Relaxed surfaces of KAg2SbS4 (I-42m)

Miller indices refer to the conventional cell with roughly a = 6.8 Å, c = 8.4 Å. A slab's termination, or an adsorbate's site, needn't be the most stable one. Unless it was free, the lattice is the bulk crystal's, which may come from another functional.

A (001) slab (6 Ag, 3 K, 12 S and 3 Sb atoms), relaxed in r2SCAN+rVV10:
24
Lattice="6.8666 0 0 0 6.8666 0 0 0 28.0761" pbc="T T F"
S 1.976 2.125 8.461
S 4.89 4.741 8.461
Ag 0 3.433 8.702
Sb 3.433 3.433 9.754
K 0 0 9.967
S 4.766 2.059 11.142
S 2.1 4.808 11.142
Ag 0 3.433 11.75
Ag 3.433 0 12.075
S 1.366 1.379 12.712
S 5.501 5.487 12.712
Sb 0 0 14.038
K 3.433 3.433 14.038
S 5.501 1.379 15.364
S 1.366 5.487 15.364
Ag 3.433 0 16.001
Ag 0 3.433 16.326
S 2.1 2.059 16.934
S 4.766 4.808 16.934
K 0 0 18.109
Sb 3.433 3.433 18.322
Ag 0 3.433 19.374
S 4.89 2.125 19.616
S 1.976 4.741 19.616

A (001) slab (6 Ag, 3 K, 12 S and 3 Sb atoms), relaxed in r2SCAN+rVV10 with the first 8 atoms held:
24
Lattice="6.8666 0 0 0 6.8666 0 0 0 26.7472" pbc="T T F"
S 4.804 2.063 11.952
S 2.063 4.804 11.952
Ag 3.433 0 12.709
Ag 0 3.433 12.709
S 1.371 1.371 13.466
S 5.496 5.496 13.466
Sb 0 0 14.795
K 3.433 3.433 14.795
S 6.14 0.727 7.92
S 0.727 6.14 7.92
Ag 3.433 0 8.717
Ag 0 3.433 8.717
S 2.078 2.078 9.235
S 4.789 4.789 9.235
Sb 3.433 3.433 10.585
K 0 0 10.82
S 5.49 1.376 16.128
S 1.376 5.49 16.128
Ag 3.433 0 16.857
Ag 0 3.433 16.857
S 2.106 2.106 17.675
S 4.76 4.76 17.675
K 0 0 18.684
Sb 3.433 3.433 19.175

A (101) slab (12 Ag, 6 K, 24 S and 6 Sb atoms), relaxed in r2SCAN+rVV10 with the first 22 atoms held:
48
Lattice="6.8666 0 0 0 10.8062 0 0 0 31.4663" pbc="T T F"
S 5.496 3.377 12.334
S 2.063 8.78 12.334
K 3.433 1.04 13.082
K 0 6.443 13.082
S 2.063 4.106 13.83
S 5.496 9.509 13.83
Ag 0 2.651 14.408
Ag 3.433 8.054 14.408
S 1.371 0.755 15.519
S 4.804 6.158 15.519
Sb 3.433 4.261 15.733
Sb 0 9.664 15.733
S 4.804 2.364 15.947
S 1.371 7.767 15.947
Ag 3.433 0.469 17.059
Ag 0 5.872 17.059
S 2.063 4.417 17.636
S 5.496 9.82 17.636
K 0 2.08 18.384
K 3.433 7.483 18.384
S 5.496 5.146 19.133
S 2.063 10.549 19.133
K 0.004 0.259 7.995
S 5.445 3.148 8.524
S 1.934 8.622 8.53
Ag 3.536 2.24 9.745
Ag 0.126 7.456 9.715
S 1.41 5.159 10.175
S 4.774 10.564 10.241
Sb 6.85 3.319 10.392
Sb 3.388 8.659 10.371
S 4.79 6.774 10.514
S 1.39 1.414 10.563
Ag 3.436 4.652 11.579
Ag 6.814 9.917 11.567
Ag 3.381 4.009 19.899
Ag 0.003 9.274 19.888
S 4.823 1.706 20.903
S 1.356 7.152 20.953
Sb 6.821 5.266 21.096
Sb 3.417 10.606 21.074
S 1.341 3.362 21.225
S 4.844 8.766 21.291
Ag 0.103 0.88 21.721
Ag 3.559 6.47 21.751
S 5.367 5.303 22.936
S 2.012 10.778 22.942
K 3.437 2.861 23.471

A (100) slab (8 Ag, 4 K, 16 S and 4 Sb atoms), relaxed in r2SCAN+rVV10 with the first 12 atoms held:
32
Lattice="6.8666 0 0 0 8.3441 0 0 0 28.6009" pbc="T T F"
Sb 3.433 0 12.584
Ag 0 2.086 12.584
K 3.433 4.172 12.584
Ag 0 6.258 12.584
S 2.063 1.329 13.954
S 4.804 7.015 13.954
S 5.496 2.843 14.647
S 1.371 5.501 14.647
K 0 0 16.017
Ag 3.433 2.086 16.017
Sb 0 4.172 16.017
Ag 3.433 6.258 16.017
S 5.444 2.83 7.713
S 1.422 5.514 7.713
K 0 0 9.045
Sb 0 4.172 8.984
Ag 3.597 2.722 9.343
Ag 3.27 5.622 9.343
S 1.363 2.802 10.391
S 5.504 5.542 10.391
S 4.84 1.306 11.224
S 2.026 7.038 11.224
S 1.407 2.866 17.376
S 5.46 5.478 17.376
S 4.796 1.37 18.21
S 2.071 6.974 18.21
Ag 0.164 1.45 19.258
Ag 6.703 6.894 19.258
Sb 3.433 0 19.617
K 3.433 4.172 19.556
S 2.011 1.342 20.888
S 4.856 7.002 20.888

A (301) slab (12 Ag, 6 K, 24 S and 6 Sb atoms), relaxed in r2SCAN+rVV10 with the first 19 atoms held:
48
Lattice="6.8666 0 0 3.4333 12.9785 0 0 0 29.9431" pbc="T T F"
S 8.237 8.61 12.631
K 3.433 1.299 12.764
S 4.804 6.966 12.898
Ag 6.867 3.31 13.316
S 5.496 11.173 13.334
Sb 3.433 5.322 13.868
Ag 6.867 7.334 14.42
S 8.929 12.45 14.402
S 4.804 3.678 14.838
K 3.433 9.345 14.972
S 1.371 2.035 15.105
S 2.063 6.241 15.541
Ag 6.867 11.357 15.523
Sb 6.867 0.39 16.075
Ag 3.433 2.402 16.627
S 5.496 7.518 16.609
S 4.804 11.725 17.045
K 6.867 4.414 17.179
S 8.237 10.081 17.312
S 5.556 1.303 7.682
S 1.47 3.966 8.387
K 3.599 11.458 8.455
Ag 3.666 0.891 9.209
Sb 6.941 2.323 9.276
S 5.448 9.309 9.969
Ag 3.285 3.636 10.059
S 1.461 0.653 10.272
K 6.873 6.218 10.6
S 8.262 11.854 10.633
S 5.53 3.21 10.978
Ag 3.583 8.867 11.562
Sb 6.846 10.25 11.634
S 2.035 4.41 12.191
Ag 3.362 11.9 12.228
S 5.451 1.29 17.695
Ag 3.552 6.716 18.065
Sb 6.851 8.429 18.335
Ag 3.529 9.713 18.434
S 2.071 2.465 18.863
S 8.263 6.83 19.283
K 6.852 12.447 19.498
S 4.832 5.022 19.586
Ag 6.732 2.16 19.948
S 5.429 9.365 19.927
Sb 3.421 3.398 20.623
Ag 7.022 4.93 20.699
S 4.839 1.731 21.449
S 1.932 4.192 22.199
